Relaxed structures: P-3m1 Nd2O3(0001) on Fd-3m Ge(111)

1 cell of Nd2O3(0001) on 1 of Ge(111), with [1-210] along [10-1]; the film is strained by +4.2% and +4.2% in the plane and −6.2% along its normal. The learned potential PET-MAD placed the film on the substrate, for up to three pairs of terminations. DFT then relaxed up to 6 Å on each side of the interface, with the rest of the substrate held and the rest of the film rigid, and the same atoms of each slab alone.

The interface (14 Ge, 1 H, 8 Nd and 12 O atoms), relaxed in r2SCAN+rVV10:
35
Lattice="4.0008 0 0 -2.0004 3.4648 0 0 0 60.48" pbc="T T F"
H 2.011 1.156 7.573
Ge 2.009 1.157 9.114
Ge 0.008 2.312 9.893
Ge 0.007 2.311 12.338
Ge 0.007 0.001 13.161
Ge 0 0 15.61
Ge 2 1.155 16.426
Ge 2 1.155 18.876
Ge 0 2.31 19.693
Ge 0 2.31 22.143
Ge 0 0 22.96
Ge -1.988 3.464 25.424
Ge 2.009 1.158 26.228
Ge 2.02 1.153 28.689
Ge 0.013 2.312 29.291
O 0.027 2.31 31.193
Nd 2.029 1.153 31.875
O -1.972 3.464 33.17
Nd 0.02 2.314 34.668
O 2.022 1.159 35.189
O 0.021 2.314 36.995
Nd 2.021 1.159 37.547
O 0.021 0.003 38.914
Nd 0.021 2.314 40.281
O 2.021 1.159 40.835
O 0.021 2.314 42.608
Nd 2.021 1.159 43.16
O 0.021 0.003 44.527
Nd 0.021 2.314 45.895
O 2.021 1.159 46.448
O 0.02 2.315 48.281
Nd 2.021 1.157 48.899
O 0.017 0.011 50.339
Nd 0.028 2.31 51.836
O 2.026 1.157 52.411

The strained slab of P-3m1 Nd2O3(0001) alone (8 Nd and 12 O atoms), relaxed in r2SCAN+rVV10:
20
Lattice="4.0008 0 0 -2.0004 3.4648 0 0 0 34.56" pbc="T T F"
O 0.02 2.329 6.899
Nd 2.02 1.173 7.431
O 0.02 0.019 8.841
Nd 0.019 2.329 10.207
O 2.02 1.174 10.767
O 0.019 2.329 12.553
Nd 2.019 1.175 13.106
O 0.019 0.018 14.473
Nd 0.019 2.329 15.84
O 2.019 1.174 16.393
O 0.019 2.329 18.167
Nd 2.019 1.175 18.719
O 0.019 0.018 20.086
Nd 0.019 2.329 21.453
O 2.019 1.174 22.007
O 0.019 2.331 23.84
Nd 2.02 1.172 24.458
O 0.016 0.026 25.898
Nd 0.026 2.325 27.395
O 2.024 1.172 27.97
